Relaxed crystal structures

Ce2BiO2 (I4/mmm), relaxed in r2SCAN+rVV10:
{"group": "I4/mmm", "cell": {"a": 4.02, "c": 13.288}, "sites": [["Ce", "4e", 0, 0, 0.3396], ["Bi", "2a", 0, 0, 0], ["O", "4d", 0, 0.5, 0.25]]}
